Relaxed crystal structures

OsSi (F-43m), relaxed in HSE06+D3:
{"group": "F-43m", "cell": {"a": 5.255}, "sites": [["Os", "4a", 0, 0, 0], ["Si", "4c", 0.25, 0.25, 0.25]]}
